Relaxed structures: amorphous Hf43Zr35Al22 oxynitride with 6% N

A learned potential made each cell by melting and quenching, and DFT then relaxed it at 0 K.

A cell of the glass, with its volume free (Al8Hf15N4O60Zr12), relaxed in r2SCAN+rVV10:
99
Lattice="10.752 0 0 0 10.752 0 0 0 10.752" pbc="T T T"
O 8.744 9.664 0.032
Al 2.162 2.659 0.127
O 1.173 7.381 0.135
Hf 6.889 0.22 0.341
O 1.432 10.139 0.41
O 3.848 3.035 0.56
O 9.445 6.922 0.633
O 3.998 7.371 0.562
Hf 10.533 8.823 0.593
O 2.379 5.275 0.782
O 6.499 7.181 0.809
O 5.567 9.584 0.916
O 1.336 1.873 1.422
O 8.238 1.216 1.606
O 0.077 4.821 1.845
O 7.997 4.787 1.803
Hf 2.333 7.088 1.841
O 5.797 1.621 2.323
Al 4.237 2.627 2.273
Zr 5.235 7.962 2.253
O 10.416 9.92 2.354
Hf 1.869 10.722 2.407
O 3.01 8.967 2.531
Zr 9.393 6.12 2.566
Zr 7.283 3.029 2.746
O 5.348 4.042 2.673
O 0.472 7.517 2.689
O 3.552 0.95 2.872
Hf 0.72 3.193 2.901
O 2.781 3.432 3.134
Hf 9.363 0.728 3.254
O 9.408 2.812 3.362
N 3.687 6.687 3.353
O 0.7 1.162 3.698
Al 4.937 5.381 3.738
O 6.3 6.542 3.697
O 8.903 7.75 3.727
Al 10.534 8.774 3.931
N 5.52 9.121 3.918
Zr 5.337 0.403 4.062
O 7.484 0.944 4.137
O 1.404 9.603 4.349
O 9.559 5.297 4.464
O 7.293 3.71 4.659
Hf 3.229 8.415 4.742
O 0.78 3.564 4.838
O 9.5 10.084 4.772
Al 6.102 7.772 4.97
O 4.753 2.152 5.165
Zr 2.845 3.284 5.198
O 4.466 4.697 5.305
O 3.687 10.288 5.347
O 0.01 7.83 5.55
Hf 9.341 3.498 5.565
Hf 9.051 6.881 5.562
O 9.877 1.546 5.713
Zr 0.859 0.441 5.815
O 4.698 7.429 5.94
Hf 8.087 0.468 6.124
O 6.085 0.132 6.222
O 7.262 7.534 6.234
Zr 6.053 3.314 6.332
O 2.377 7.269 6.395
N 2.381 1.694 6.484
O 7.81 2.401 6.774
O 2.399 4.475 6.761
O 8.392 5.191 6.843
Hf 4.217 0.539 7.022
Hf 3.824 5.918 7.053
O 1.322 9.733 7.171
O 10.468 3.849 7.283
O 5.781 5.099 7.342
O 8.784 9.965 7.426
Al 7.05 6.263 7.501
Zr 0.74 7.816 7.475
O 9.506 7.159 7.662
O 5 2.274 7.823
Zr 1.49 3.075 8.062
Al 9.812 5.304 8.062
O 0.51 1.233 8.271
O 3.607 10.117 8.516
O 0.737 5.974 8.587
O 4.275 6.802 8.87
Hf 8.521 8.811 8.927
O 3.527 4.11 8.981
N 7.158 7.124 9.083
Zr 1.655 10.594 9.097
O 10.726 8.965 9.231
O 6.679 9.742 9.325
O 2.773 1.687 9.502
Al 4.548 2.514 9.573
O 9.267 4.974 9.694
Hf 5.514 8.204 9.933
O 0.977 3.613 10.019
O 5.896 1.591 10.229
O 5.956 4.573 10.367
Zr 4.097 5.327 10.426
Hf 0.407 5.525 10.6
Zr 7.567 5.67 10.667

A cell of the glass, with its volume free (Al8Hf15N4O62Zr13), relaxed in r2SCAN+rVV10:
102
Lattice="10.715 0 0 0 10.715 0 0 0 10.715" pbc="T T T"
Al 4.203 0.75 0.142
O 9.819 9.592 0.221
Al 3.062 8.627 0.328
Al 8.501 4.439 0.465
Zr 0.759 4.587 0.64
Zr 5.62 6.609 0.604
Zr 8.713 7.578 0.719
Hf 5.781 3.434 0.812
Zr 6.842 10.359 0.836
O 9.781 3.111 1.083
O 3.892 10.013 1.077
O 9.634 5.743 1.177
O 5.573 1.312 1.296
O 8.436 0.948 1.532
O 2.302 5.626 1.464
O 0.877 0.238 1.665
O 1.863 3.047 1.843
O 2.561 8.168 1.915
N 7.451 3.839 2.019
O 5.011 5.283 2.109
O 7.989 9.073 2.082
Hf 9.906 9.932 2.235
O 5.242 7.884 2.319
O 7.49 6.568 2.498
O 10.35 7.889 2.459
Hf 3.23 4.278 2.743
O 4.949 3.112 2.904
O 0.389 5.135 2.947
O 5.953 10.185 2.905
Hf 8.965 2.557 2.961
Hf 3.894 9.288 3.069
Hf 1.625 6.914 3.158
Zr 1.275 1.473 3.341
Hf 9.363 6.079 3.367
O 3.399 0.584 3.573
Zr 5.636 1.312 3.55
Hf 6.396 4.859 3.569
N 9.838 0.617 3.703
Hf 6.731 8.129 3.84
O 10.69 2.964 3.998
N 2.734 5.521 4.224
O 7.554 1.824 4.396
O 8.467 4.436 4.362
O 2.507 8.37 4.409
O 2.563 2.909 4.559
O 8.637 7.534 4.609
O 6.095 6.426 4.823
O 0.214 6.556 4.841
Hf 1.109 4.467 4.927
O 4.964 8.89 4.924
O 1.294 0.707 5.229
O 7.397 9.637 5.172
O 5.984 3.856 5.303
O 5.137 0.716 5.378
Zr 8.908 0.233 5.481
Al 9.977 7.776 5.734
Zr 3.21 1.274 5.818
O 10.342 9.521 5.92
Hf 7.862 3.21 6.069
Hf 3.437 8.275 6.234
Al 5.987 10.053 6.194
O 9.407 1.915 6.632
O 2.727 10.09 6.721
Al 0.987 10.594 6.802
Zr 5.392 5.108 6.874
N 1.069 4.471 6.968
O 3.941 6.485 6.998
O 7.05 0.534 7.101
O 9.05 4.423 7.114
O 9.735 7.181 7.331
O 1.733 7.556 7.321
O 5.252 8.993 7.462
O 4.324 1.543 7.576
O 1.555 1.666 7.577
O 6.631 3.32 7.66
O 6.717 6.184 7.82
O 3.845 4.18 7.943
Zr 10.545 3.211 8.07
Zr 2.301 5.591 8.099
O 0.287 10.039 8.327
Zr 8.563 5.926 8.461
Hf 6.242 1.571 8.602
Hf 3.01 2.499 8.805
Hf 0.439 8.013 8.795
Al 5.469 8.87 9.2
O 10.183 1.682 9.621
O 1.557 3.754 9.551
O 9.656 4.486 9.613
O 9.43 7.402 9.646
O 1.227 6.322 9.687
O 5.285 10.543 9.735
O 7.608 0.639 9.896
O 4.711 2.337 10.01
O 4.315 7.795 10.091
O 1.72 9.028 10.077
Zr 0.692 0.135 10.223
O 2.56 1.034 10.209
O 7.464 3.088 10.294
O 5.071 4.955 10.413
O 6.785 8.474 10.466
O 7.525 5.943 10.574
Al 8.741 1.827 10.659

A cell of the glass, with its volume free (Al8Hf16N4O62Zr12), relaxed in r2SCAN+rVV10:
102
Lattice="10.7479 0 0 0 10.7479 0 0 0 10.7479" pbc="T T T"
O 5.615 5.258 0.131
O 9.651 6.426 0.081
O 1.391 5.323 0.225
Zr 3.397 9.768 0.237
O 5.405 9.095 0.38
O 0.224 9.594 0.544
Zr 4.314 2.095 0.604
Zr 0.927 7.404 0.663
O 0.432 3.071 0.919
Hf 0.495 0.756 1.166
O 2.564 0.777 1.153
O 7.86 9.22 1.329
Hf 8.283 7.197 1.376
O 6.072 2.965 1.555
Hf 9.134 3.495 1.571
O 7.818 5.177 1.738
O 9.454 1.401 1.795
Al 6.118 4.715 1.766
O 3.451 3.519 1.964
Hf 1.578 4.382 2.069
O 6.275 7.328 2.148
O 2.19 9.042 2.104
N 4.907 0.671 2.185
O 10.122 7.395 2.281
Hf 6.15 9.596 2.474
O 2.063 6.281 2.552
Al 6.369 1.874 2.91
O 10.243 4.676 2.873
Hf 3.092 0.034 3.101
O 7.281 0.405 3.152
O 4.328 9.06 3.194
O 0.962 0.782 3.252
O 8.11 2.932 3.286
O 5.374 5.004 3.346
Hf 2.722 7.798 3.709
Zr 9.145 0.807 3.808
Al 10.178 6.473 3.79
O 1.858 3.523 3.904
Zr 3.955 3.527 4.106
Hf 6.215 6.81 4.114
O 8.348 6.548 4.217
Al 9.298 3.854 4.427
O 5.666 2.473 4.451
O 6.63 8.831 4.497
O 10.155 2.347 4.642
O 0.766 7.511 4.591
O 3.16 1.418 4.716
Al 1.186 2.045 4.707
O 4.237 6.934 4.791
O 2.441 9.608 4.824
N 9.402 9.796 4.818
O 10.247 5.252 5.213
Hf 0.48 9.345 5.485
O 7.76 0.87 5.704
O 8.034 4.005 5.707
O 1.068 0.624 5.928
O 3.636 4.338 5.904
Zr 7.756 9.513 6.042
O 6.425 6.297 6.074
Al 2.886 0.247 6.17
Zr 6.784 2.429 6.242
O 1.051 3.166 6.285
Hf 8.489 5.917 6.346
Zr 1.135 5.159 6.727
Zr 4.493 6.074 6.721
O 2.454 6.747 6.863
O 8.64 7.901 6.9
O 3.825 9.851 7.154
O 5.207 1.648 7.265
O 0.902 9.16 7.365
O 2.753 1.456 7.598
O 10.271 5.89 7.597
Hf 0.794 1.805 7.697
O 9.858 0.663 7.832
O 5.346 4.509 7.833
O 6.562 9.946 8.017
Al 4.987 0.06 8.095
O 7.625 2.755 8.117
Zr 3.86 3.068 8.295
O 7.885 5.604 8.323
O 2.239 4.487 8.354
O 4.584 7.234 8.434
Hf 2.491 8.108 8.472
O 10.707 3.285 8.856
Hf 9.304 7.066 9.005
O 9.006 9.083 9.237
Hf 0.118 9.826 9.212
Hf 9.029 1.936 9.283
Hf 6.796 4.242 9.322
N 0.633 7.699 9.372
O 2.236 9.968 9.367
O 5.304 2.878 9.741
O 4.594 0.374 9.828
O 0.249 1.043 9.92
Al 1.312 3.914 9.897
Zr 7.237 9.668 10.03
O 2.742 2.803 10.067
O 7.278 7.446 10.19
O 7.906 0.72 10.298
Zr 5.098 7.151 10.392
O 8.378 3.509 10.468
N 3.102 7.745 10.569

A cell of the glass, with its volume free (Al8Hf15N4O62Zr13), relaxed in r2SCAN+rVV10:
102
Lattice="10.7081 0 0 0 10.7081 0 0 0 10.7081" pbc="T T T"
O 8.287 5.825 0.139
O 2.806 1.66 0.212
O 3.267 6.183 0.207
Al 5.757 9.392 0.227
O 9.825 0.565 0.308
O 5.723 4.824 0.28
O 0.695 6.469 0.314
O 9.515 8.242 0.282
O 8.507 2.885 0.57
Hf 4.807 2.21 0.721
O 0.296 3.141 0.926
Al 9.735 6.562 0.882
O 4.121 8.829 0.863
O 5.241 0.289 0.981
Hf 2.35 7.773 1.094
Hf 8.56 9.717 1.214
Al 4.399 5.433 1.345
O 3.661 3.851 1.55
Zr 7.608 4.491 1.501
O 6.823 8.628 1.621
Hf 2.027 2.684 1.807
Hf 9.701 1.841 2.025
O 6.241 2.889 1.977
N 0.986 0.851 2.056
O 9.384 5.644 2.311
O 4.707 6.611 2.627
Zr 4.147 10.183 2.601
O 8.063 0.735 2.661
O 3.54 1.497 2.665
O 2.009 6.346 2.783
N 2.362 8.922 2.824
O 9.773 9.611 2.796
O 8.661 3.324 3.165
O 6.942 5.519 3.159
Zr 6.575 7.642 3.499
Hf 0.86 10.139 3.575
Zr 6.813 2.329 3.814
O 1.978 3.338 3.81
O 5.412 0.791 3.947
Al 1.708 5.112 3.968
Hf 3.406 7.494 4.031
O 10.199 1.244 4.111
N 4.927 8.926 4.059
Al 8.798 10.614 4.237
Hf 8.707 5.253 4.293
O 8.529 7.288 4.263
O 4.915 3.354 4.449
O 7.437 9.452 4.393
O 0.055 4.836 4.573
O 2.436 0.081 4.732
Hf 3.497 1.935 4.671
O 3.073 5.625 5.052
Zr 0.267 2.769 5.194
O 10.096 9.637 5.245
O 7.259 3.836 5.251
O 7.733 1.116 5.387
O 5.792 6.705 5.529
Zr 5.916 10.256 5.552
O 2.533 8.171 5.741
Zr 5.296 4.744 5.837
Zr 9.154 8.075 6.109
O 4.383 0.965 6.179
O 1.834 1.988 6.182
O 8.663 5.907 6.281
O 0.223 7.072 6.631
N 9.757 3.154 6.656
O 1.444 4.602 6.846
Hf 2.243 6.52 6.833
Zr 2.707 10.253 6.808
O 7.183 8.856 6.871
O 4.513 9.248 6.924
Hf 7.814 2.61 7.046
O 3.974 3.321 7.237
Hf 10.197 5.116 7.373
O 6.254 3.897 7.479
O 4.208 6.079 7.548
O 6.337 0.856 7.579
Hf 5.637 7.694 7.58
Al 4.728 1.702 7.856
O 1.367 9.47 8.01
Zr 2.011 2.908 8.103
O 9.334 9.203 8.146
O 3.145 0.983 8.328
O 8.611 1.404 8.525
Hf 7.639 10.26 8.54
O 8.535 4.137 8.641
O 6.457 6.194 8.698
O 9.523 6.594 8.706
O 1.734 6.77 8.755
Zr 4.975 4.59 8.992
O 0.689 1.637 9.128
Zr 0.163 8.192 9.081
O 0.445 4.28 9.172
Al 8.056 5.769 9.153
O 5.922 8.874 9.222
O 2.959 4.208 9.417
O 5.203 2.512 9.488
Zr 9.735 2.728 9.695
Al 1.768 5.448 9.964
O 7.341 10.391 10.47
Hf 1.201 0.418 10.672
O 1.342 9.131 10.651

A cell of the glass, with its volume free (Al8Hf16N4O62Zr12), relaxed in r2SCAN+rVV10:
102
Lattice="10.8018 0 0 0 10.8018 0 0 0 10.8018" pbc="T T T"
Zr 3.773 1.755 0.04
O 6.655 9.249 0.029
O 10.315 0.042 0.086
Al 5.045 9.925 0.412
O 2.56 3.566 0.508
Zr 2.729 7.865 0.492
O 7.944 1.103 0.586
O 5.146 3.269 0.831
Hf 8.484 9.95 0.804
Zr 9.535 5.848 1.067
O 0.192 4.364 1.18
O 8.555 7.832 1.168
O 2.167 1.246 1.386
Zr 7.054 3.042 1.357
Hf 3.942 4.909 1.448
O 8.001 4.784 1.515
Hf 6.397 7.477 1.452
O 4.645 8.468 1.452
O 1.404 8.874 1.569
O 4.815 0.367 1.723
Zr 0.864 10.669 2.019
O 2.486 6.431 2.109
Hf 1.402 3.061 2.297
O 5.23 6.071 2.356
O 10.598 1.768 2.583
O 7.147 9.444 2.594
O 9.631 10.063 2.673
O 10.216 6.855 2.751
O 7.27 1.607 2.975
O 3.168 4.011 3.049
O 6.265 3.875 3.28
Hf 5.811 0.038 3.431
O 7.273 6.93 3.361
Hf 8.782 8.192 3.395
Zr 1.161 6.407 3.667
Zr 9.116 1.215 3.808
O 0.807 4.43 3.765
O 1.721 10.395 3.989
O 2.084 2.076 4.108
Hf 5.79 5.715 4.298
O 4.931 1.622 4.406
O 4.577 9.928 4.77
Zr 6.588 2.776 4.926
O 8.806 2.879 4.903
Hf 2.44 3.866 5.021
O 0.447 7.924 4.977
O 7.381 0.512 5.194
Hf 3.188 0.784 5.194
O 9.791 5.67 5.326
O 8.672 8.666 5.315
O 9.988 0.371 5.41
O 2.247 5.957 5.379
O 4.418 4.456 5.46
O 5.386 7.237 5.494
O 7.059 4.819 5.561
Zr 0.674 9.854 5.618
Al 9.763 4.016 5.886
O 0.554 3.348 6.272
Hf 9.787 7.257 6.418
O 3.076 2.484 6.481
Hf 5.047 8.83 6.524
N 1.829 0.191 6.776
Hf 8.514 10.543 6.762
O 5.885 2.653 6.867
Al 2.431 6.758 6.946
O 3.015 8.445 6.957
Al 7.33 5.256 7.21
O 10.089 9.188 7.315
O 8.787 4.251 7.449
O 6.896 9.497 7.375
O 4.458 10.734 7.387
Hf 4.264 3.935 7.549
O 0.714 6.727 7.531
O 8.077 6.855 7.567
Zr 1.232 2.095 7.8
O 3.598 5.899 7.941
O 7.814 1.064 8.25
O 5.935 5.072 8.238
O 10.311 0.666 8.271
Hf 5.763 1.184 8.254
O 5.306 7.915 8.422
O 2.307 3.767 8.507
Hf 2.677 9.976 8.498
Zr 7.251 8.132 9.037
O 4.615 2.649 9.077
Al 4.981 6.319 9.143
Al 10.49 9.902 9.136
Al 9.23 4.322 9.151
Al 0.453 7.16 9.235
O 2.415 1.046 9.343
N 10.612 3.06 9.287
N 1.143 8.864 9.366
O 8.841 9.354 9.592
Hf 9.167 1.607 9.753
N 9.945 5.898 9.804
O 5.291 0.55 10.106
O 8.077 3.34 10.115
Zr 1.17 4.431 10.051
O 3.656 9.412 10.209
O 1.624 6.421 10.296
O 6.582 6.696 10.315
O 4.082 6.16 10.654

A cell of the glass, with its volume free (Al8Hf15N4O62Zr13), relaxed in r2SCAN+rVV10:
102
Lattice="10.8335 0 0 0 10.8335 0 0 0 10.8335" pbc="T T T"
O 7.963 8.758 0.061
Zr 7.151 0.089 0.21
Hf 1.041 0.201 0.326
O 3.689 5.956 0.275
Hf 9.866 8.289 0.405
Zr 0.505 3.223 0.65
O 2.598 9.741 1.041
O 2.142 1.939 1.134
Hf 6.169 3.245 1.14
Zr 6.482 7.761 1.059
N 5.535 9.625 1.09
O 0.948 7.399 1.246
O 10.426 1.5 1.353
O 1.589 4.92 1.437
O 10.668 9.738 1.635
O 5.909 1.402 1.681
O 4.301 3.553 2.087
O 9.186 7.165 2.116
O 7.95 10.772 2.092
O 10.167 4.144 2.257
O 7.238 4.248 2.43
Zr 3.592 5.463 2.419
O 5.352 6.463 2.357
Al 3.286 2.106 2.477
Zr 0.13 6.007 2.604
Hf 1.571 9.055 2.683
Zr 9.764 0.432 3.023
Zr 5.898 10.562 2.976
O 3.086 7.475 3.086
O 6.837 8.435 3.066
O 3.948 0.611 3.196
O 1.098 0.157 3.32
O 8.547 2.052 3.66
Hf 8.706 3.982 3.655
O 0.443 7.656 3.811
O 1.789 5.315 3.851
O 2.53 2.517 4.045
Hf 8.533 7.696 4.043
Hf 5.226 7.455 4.231
O 9.322 9.507 4.157
O 9.52 5.777 4.397
O 5.048 9.483 4.623
O 6.598 0.615 4.75
O 4.273 5.549 4.666
O 2.195 9.252 4.68
Hf 2.63 0.368 4.812
Al 1.721 3.834 4.85
Hf 2.137 7.174 4.939
O 9.898 0.817 5.172
O 0.022 3.471 5.156
N 6.856 6.954 5.271
O 7.892 3.754 5.63
Zr 7.973 1.673 5.713
O 3.763 7.629 5.975
Al 10.005 6.136 6.12
O 1.395 1.085 6.234
O 0.902 6.26 6.227
N 9.253 7.76 6.187
Zr 9.786 9.76 6.22
Al 10.788 2.09 6.266
O 2.575 4.308 6.384
Al 4.218 4.977 6.404
Zr 5.639 10.499 6.377
O 3.776 0.36 6.577
O 7.818 9.923 6.735
Hf 7.359 7.759 7.008
O 5.493 3.968 7.066
Al 7.162 4.493 7.088
O 6.487 1.399 7.194
O 9.377 1.584 7.312
O 0.591 9.405 7.27
O 5.593 8.765 7.519
O 0.719 2.93 7.7
O 9.883 5.214 7.659
Al 4.105 7.831 7.656
Hf 1.096 4.879 7.824
O 4.19 6.069 7.939
Zr 2.194 1.451 8.165
N 7.156 6.055 8.155
O 3.739 2.494 8.514
O 7.744 3.495 8.458
Al 1.299 8.623 8.624
O 1.407 6.824 8.742
Hf 5.707 2.362 8.79
O 3.088 8.712 8.757
Zr 9.175 1.997 9.297
Hf 8.658 5.311 9.523
O 5.424 0.377 9.641
Hf 5.425 5.844 9.599
O 2.547 0.181 9.688
O 0.462 1.647 9.798
O 1.394 4.418 9.797
O 8.825 0.179 9.9
O 0.421 9.242 10.027
O 5.228 7.787 10.132
O 5.349 3.902 10.187
O 10.036 6.528 10.281
O 9.61 3.719 10.379
Zr 4.125 9.748 10.372
O 7.241 2.144 10.466
Hf 1.798 6.194 10.619
O 7.117 5.878 10.816
